Relaxed structures from a DFT study of the reaction H* → H(g) (desorption of a radical) at a surface C atom on H-covered diamond(111)

They can include metastable forms and reference structures, such as a clean host or a free molecule. Learned potentials proposed many of the starting structures, and made any amorphous part.

A slab (C96H32), relaxed in r2SCAN+rVV10 with the first 48 atoms held:
128
Lattice="10.0618 0 0 -5.0309 8.7138 0 0 0 20" pbc="T T F"
H 1.258 0.726 6
H 3.773 0.726 6
H 6.289 0.726 6
H 8.804 0.726 6
H 0 2.905 6
H 2.515 2.905 6
H 5.031 2.905 6
H 7.546 2.905 6
H -1.258 5.083 6
H 1.258 5.083 6
H 3.773 5.083 6
H 6.289 5.083 6
H -2.515 7.261 6
H 0 7.261 6
H 2.515 7.261 6
H 5.031 7.261 6
C 1.258 0.726 7.08
C 3.773 0.726 7.08
C 6.289 0.726 7.08
C 8.804 0.726 7.08
C 0 2.905 7.08
C 2.515 2.905 7.08
C 5.031 2.905 7.08
C 7.546 2.905 7.08
C -1.258 5.083 7.08
C 1.258 5.083 7.08
C 3.773 5.083 7.08
C 6.289 5.083 7.08
C -2.515 7.261 7.08
C 0 7.261 7.08
C 2.515 7.261 7.08
C 5.031 7.261 7.08
C 0 0 7.593
C 2.515 0 7.593
C 5.031 0 7.593
C 7.546 0 7.593
C -1.258 2.179 7.593
C 1.258 2.179 7.593
C 3.773 2.179 7.593
C 6.289 2.179 7.593
C -2.515 4.357 7.593
C 0 4.357 7.593
C 2.515 4.357 7.593
C 5.031 4.357 7.593
C -3.773 6.535 7.593
C -1.258 6.535 7.593
C 1.258 6.535 7.593
C 3.773 6.535 7.593
C 0 0 9.134
C 2.515 0 9.134
C 5.031 0 9.134
C 7.546 0 9.134
C -1.258 2.179 9.134
C 1.258 2.178 9.134
C 3.773 2.178 9.134
C 6.289 2.179 9.134
C -2.515 4.357 9.134
C 0 4.357 9.134
C 2.515 4.357 9.134
C 5.031 4.357 9.134
C -3.773 6.535 9.134
C -1.258 6.536 9.134
C 1.258 6.535 9.134
C 3.773 6.535 9.134
C 0 1.452 9.646
C 2.516 1.452 9.646
C 5.031 1.453 9.646
C 7.547 1.452 9.646
C -1.258 3.631 9.646
C 1.258 3.631 9.646
C 3.773 3.631 9.646
C 6.289 3.631 9.646
C -2.515 5.809 9.646
C 0 5.809 9.646
C 2.515 5.809 9.646
C 5.031 5.809 9.646
C -3.773 7.988 9.646
C -1.258 7.988 9.646
C 1.258 7.988 9.646
C 3.773 7.987 9.646
C 0 1.452 11.194
C 2.515 1.452 11.194
C 5.031 1.452 11.194
C 7.547 1.453 11.193
C -1.258 3.631 11.194
C 1.258 3.631 11.194
C 3.773 3.631 11.194
C 6.289 3.631 11.194
C -2.515 5.809 11.194
C 0 5.809 11.194
C 2.515 5.809 11.194
C 5.031 5.809 11.194
C -3.773 7.987 11.194
C -1.258 7.987 11.194
C 1.258 7.988 11.194
C 3.773 7.988 11.194
C 1.258 0.726 11.681
C 3.773 0.726 11.681
C 6.289 0.727 11.681
C 8.804 0.726 11.681
C 0 2.905 11.681
C 2.516 2.904 11.681
C 5.031 2.905 11.681
C 7.546 2.905 11.681
C -1.258 5.083 11.681
C 1.258 5.083 11.681
C 3.773 5.083 11.681
C 6.289 5.083 11.681
C -2.515 7.261 11.681
C 0 7.262 11.681
C 2.516 7.262 11.681
C 5.031 7.261 11.681
H 1.258 0.726 12.785
H 3.773 0.726 12.785
H 6.289 0.727 12.785
H 8.804 0.726 12.785
H 0 2.905 12.785
H 2.515 2.904 12.785
H 5.031 2.905 12.785
H 7.547 2.905 12.785
H -1.257 5.083 12.785
H 1.258 5.083 12.785
H 3.773 5.083 12.785
H 6.288 5.083 12.785
H -2.515 7.261 12.785
H 0 7.261 12.785
H 2.516 7.262 12.785
H 5.031 7.262 12.785

A slab (C96H31, net moment 1 μB), relaxed in r2SCAN+rVV10 with the first 48 atoms held:
127
Lattice="10.0618 0 0 -5.0309 8.7138 0 0 0 20" pbc="T T F"
H 1.258 0.726 6
H 3.773 0.726 6
H 6.289 0.726 6
H 8.804 0.726 6
H 0 2.905 6
H 2.515 2.905 6
H 5.031 2.905 6
H 7.546 2.905 6
H -1.258 5.083 6
H 1.258 5.083 6
H 3.773 5.083 6
H 6.289 5.083 6
H -2.515 7.261 6
H 0 7.261 6
H 2.515 7.261 6
H 5.031 7.261 6
C 1.258 0.726 7.08
C 3.773 0.726 7.08
C 6.289 0.726 7.08
C 8.804 0.726 7.08
C 0 2.905 7.08
C 2.515 2.905 7.08
C 5.031 2.905 7.08
C 7.546 2.905 7.08
C -1.258 5.083 7.08
C 1.258 5.083 7.08
C 3.773 5.083 7.08
C 6.289 5.083 7.08
C -2.515 7.261 7.08
C 0 7.261 7.08
C 2.515 7.261 7.08
C 5.031 7.261 7.08
C 0 0 7.593
C 2.515 0 7.593
C 5.031 0 7.593
C 7.546 0 7.593
C -1.258 2.179 7.593
C 1.258 2.179 7.593
C 3.773 2.179 7.593
C 6.289 2.179 7.593
C -2.515 4.357 7.593
C 0 4.357 7.593
C 2.515 4.357 7.593
C 5.031 4.357 7.593
C -3.773 6.535 7.593
C -1.258 6.535 7.593
C 1.258 6.535 7.593
C 3.773 6.535 7.593
C 0 0 9.134
C 5.031 0 9.134
C 7.546 0 9.134
C -1.258 2.178 9.134
C 1.257 2.178 9.135
C 3.774 2.178 9.135
C 6.289 2.178 9.134
C -2.516 4.357 9.134
C -0.001 4.358 9.133
C 2.515 4.357 9.135
C 5.032 4.358 9.133
C -3.773 6.535 9.134
C -1.258 6.535 9.134
C 1.258 6.535 9.134
C 3.773 6.535 9.134
C -2.515 8.712 9.133
C 2.516 1.449 9.641
C 0 1.452 9.648
C 5.031 1.452 9.648
C 7.546 1.452 9.647
C -1.258 3.631 9.647
C 1.255 3.632 9.641
C 3.776 3.632 9.641
C 6.289 3.631 9.647
C -2.515 5.809 9.647
C 0 5.809 9.647
C 2.515 5.809 9.648
C 5.031 5.809 9.647
C -3.773 7.988 9.647
C -1.258 7.988 9.647
C 1.258 7.988 9.647
C 3.773 7.988 9.647
C 0 1.452 11.196
C 2.515 1.455 11.207
C 5.031 1.452 11.196
C 7.546 1.452 11.194
C -1.257 3.631 11.195
C 1.26 3.629 11.207
C 3.77 3.629 11.207
C 6.288 3.63 11.195
C -2.516 5.809 11.194
C 0.001 5.809 11.195
C 2.515 5.809 11.196
C 5.03 5.809 11.195
C -3.773 7.989 11.195
C -1.258 7.989 11.195
C 1.258 7.988 11.194
C 3.773 7.988 11.194
C 2.516 2.905 11.583
C 1.255 0.727 11.687
C 3.776 0.727 11.687
C 6.289 0.726 11.681
C 8.804 0.726 11.681
C -0.001 2.902 11.687
C 5.032 2.902 11.687
C 7.546 2.904 11.681
C -1.257 5.083 11.682
C 1.259 5.085 11.687
C 3.771 5.085 11.687
C 6.288 5.083 11.682
C -2.515 7.262 11.682
C 0 7.262 11.681
C 2.515 7.262 11.681
C 5.031 7.262 11.681
H 1.251 0.724 12.789
H 3.78 0.725 12.789
H 6.29 0.726 12.785
H 8.803 0.726 12.785
H -0.005 2.9 12.789
H 5.036 2.9 12.789
H 7.546 2.904 12.785
H -1.257 5.083 12.786
H 1.26 5.09 12.789
H 3.771 5.09 12.789
H 6.288 5.083 12.786
H -2.515 7.262 12.786
H 0 7.262 12.785
H 2.515 7.263 12.785
H 5.031 7.262 12.785
